Relaxed structures from a DFT study of one Zn atom on free-standing graphene with a divacancy whose 4 rim atoms are replaced by N and O in turn

They can include metastable forms and reference structures, such as a clean host or a free molecule. Learned potentials proposed many of the starting structures, and made any amorphous part.

A slab (C66N2O2Zn, net moment 1 μB), relaxed in r2SCAN+rVV10:
71
Lattice="14.7285 0 0 -7.3642 12.7552 0 0 0 14" pbc="T T F"
C 0.628 3.935 6.443
C 3.071 3.917 6.428
C 1.854 4.634 6.425
C 4.304 4.61 6.427
C 1.837 6.043 6.424
C 4.294 6.019 6.416
C 6.749 6.003 6.442
C 3.065 6.737 6.416
C 5.521 6.713 6.423
C 0.61 6.753 6.443
C 3.054 8.147 6.428
C 5.505 8.122 6.426
C 4.288 8.839 6.429
C 6.73 8.821 6.443
C 9.233 0.343 6.523
C 4.253 0.374 6.529
C 6.74 0.355 6.513
C 1.84 1.796 6.509
C 4.289 1.789 6.496
C 6.76 1.768 6.502
C 9.246 1.758 6.53
O -0.561 1.863 6.494
C 10.494 2.449 6.542
C 0.64 2.549 6.468
C 3.066 2.51 6.466
C 5.527 2.481 6.483
C 8.004 2.467 6.507
C 12.935 2.508 6.528
C -1.819 3.907 6.496
C 5.528 3.895 6.453
C 7.994 3.881 6.489
C 10.462 3.871 6.518
C -0.605 4.642 6.459
C 6.759 4.594 6.459
C 9.223 4.586 6.497
C 11.67 4.603 6.505
C -3.069 6.026 6.495
C -0.619 6.043 6.459
C 9.213 6.004 6.484
C 7.978 6.713 6.459
C 10.427 6.73 6.495
C -1.855 6.752 6.484
C 7.964 8.115 6.459
C -4.312 8.153 6.505
C -1.864 8.17 6.498
C 0.599 8.162 6.461
C 9.177 8.849 6.496
C -3.104 8.885 6.519
C -0.636 8.875 6.491
C 1.83 8.861 6.455
C -5.577 10.248 6.529
C 4.293 10.246 6.467
C 6.718 10.207 6.469
C -3.136 10.308 6.543
C -0.646 10.289 6.508
C 1.832 10.275 6.484
O 7.92 10.893 6.497
C -1.888 10.998 6.531
C 0.599 10.988 6.503
C 3.07 10.967 6.497
C 5.519 10.96 6.51
C -1.875 12.413 6.524
C 0.619 12.401 6.513
C 3.105 12.382 6.53
C 11.746 0.279 6.578
N 1.811 0.434 6.621
C 11.758 1.73 6.565
C -4.4 11.026 6.566
N 5.547 12.322 6.622
C -4.388 12.477 6.578
Zn 14.725 0.001 7.584

A slab (C66N2O2Zn), relaxed in r2SCAN+rVV10:
71
Lattice="14.7285 0 0 -7.3642 12.7552 0 0 0 14" pbc="T T F"
O -0.556 1.899 6.788
C 0.668 2.586 6.834
N 1.825 0.457 6.913
C 1.85 1.831 6.874
C 4.291 1.794 6.933
C 3.08 2.525 6.899
C 12.921 2.53 6.897
C -1.821 3.916 6.902
C 3.077 3.93 6.908
C 0.634 3.965 6.856
C -0.6 4.655 6.875
C 1.86 4.65 6.894
C -0.617 6.053 6.915
C 1.84 6.055 6.933
C 0.611 6.761 6.936
Zn -0.001 0 6.998
C 9.231 0.345 7.004
C 11.731 0.289 7.021
C 4.253 0.368 6.957
C 6.743 0.353 6.983
C 11.754 1.73 6.964
C 6.762 1.767 6.977
C 9.244 1.756 6.993
C 10.49 2.449 6.979
C 5.527 2.479 6.956
C 8 2.465 6.989
C 5.529 3.893 6.967
C 7.993 3.877 6.999
C 10.462 3.872 6.976
C 4.308 4.612 6.952
C 6.761 4.587 7.002
C 9.222 4.584 7.002
C 11.668 4.608 6.953
C -3.069 6.029 6.97
C 4.294 6.018 6.988
C 6.75 5.994 7.038
C 9.213 5.997 7.027
C 3.068 6.738 6.98
C 5.522 6.701 7.038
C 10.43 6.727 7.011
C -1.852 6.759 6.952
C -4.307 8.147 7.029
C 3.053 8.144 7.019
C -1.861 8.172 6.978
C 0.6 8.169 6.973
C -3.101 8.884 7.006
C -0.632 8.879 6.98
C 1.832 8.862 7.006
C -3.129 10.307 7.006
C -0.639 10.291 6.992
C 1.834 10.277 7.022
C -4.393 11.026 7.025
C -1.883 11 6.991
C 0.6 10.989 7.004
C 3.07 10.962 7.047
C -1.87 12.41 6.98
C 0.619 12.403 7
C 3.108 12.388 7.028
C -4.37 12.467 6.968
C 7.978 6.702 7.063
C 5.502 8.105 7.079
C 7.961 8.1 7.107
C 4.285 8.826 7.066
C 6.728 8.791 7.124
C 9.182 8.84 7.083
C -5.56 10.225 7.093
C 4.281 10.231 7.08
C 5.511 10.925 7.112
N 5.536 12.299 7.078
C 6.693 10.17 7.153
O 7.917 10.855 7.212

A slab (C66N2O2Zn), relaxed in r2SCAN+rVV10:
71
Lattice="14.7285 0 0 -7.3642 12.7552 0 0 0 14" pbc="T T F"
N 1.826 0.458 6.926
C 1.851 1.832 6.911
O -0.555 1.901 6.851
C 3.08 2.525 6.932
C 12.921 2.531 6.925
C 0.669 2.587 6.888
C -1.821 3.916 6.933
C 3.077 3.93 6.942
C 0.634 3.965 6.907
C -0.6 4.656 6.918
C 1.86 4.651 6.934
C -0.617 6.053 6.944
C 9.231 0.345 6.995
C 11.731 0.288 7.001
C 4.253 0.368 6.966
C 6.742 0.353 6.983
C 11.753 1.73 6.967
C 4.291 1.794 6.953
C 6.762 1.767 6.98
C 9.244 1.756 6.988
C 10.49 2.449 6.979
C 5.527 2.479 6.968
C 8 2.465 6.987
C 5.529 3.893 6.978
C 7.993 3.877 6.995
C 10.462 3.872 6.979
C 4.308 4.612 6.97
C 6.761 4.587 6.999
C 9.222 4.584 6.997
C 11.668 4.609 6.966
C -3.069 6.029 6.977
C 4.294 6.018 6.993
C 6.75 5.994 7.023
C 9.213 5.997 7.014
C 1.84 6.055 6.958
C 3.068 6.738 6.988
C 5.522 6.701 7.024
C 7.978 6.702 7.04
C 10.43 6.727 7.003
C -1.852 6.759 6.967
C 0.611 6.761 6.959
C -4.307 8.147 7.014
C 3.053 8.144 7.01
C -1.861 8.172 6.982
C 0.6 8.169 6.98
C 4.285 8.826 7.04
C -3.101 8.884 6.999
C -0.632 8.879 6.982
C 1.832 8.862 7
C 4.281 10.231 7.046
C -3.129 10.307 6.997
C -0.639 10.291 6.989
C 1.834 10.277 7.007
C -4.392 11.026 7.009
C -1.882 11 6.987
C 0.6 10.989 6.995
C 3.07 10.962 7.022
N 5.536 12.298 7.036
C -1.87 12.41 6.981
C 0.619 12.403 6.993
C 3.108 12.388 7.008
C -4.369 12.467 6.969
Zn 7.363 12.754 6.964
C 5.502 8.105 7.05
C 7.961 8.1 7.071
C 6.728 8.791 7.082
C 9.182 8.84 7.052
C -5.559 10.225 7.058
C 6.693 10.169 7.101
C 5.511 10.924 7.066
O 7.916 10.855 7.149
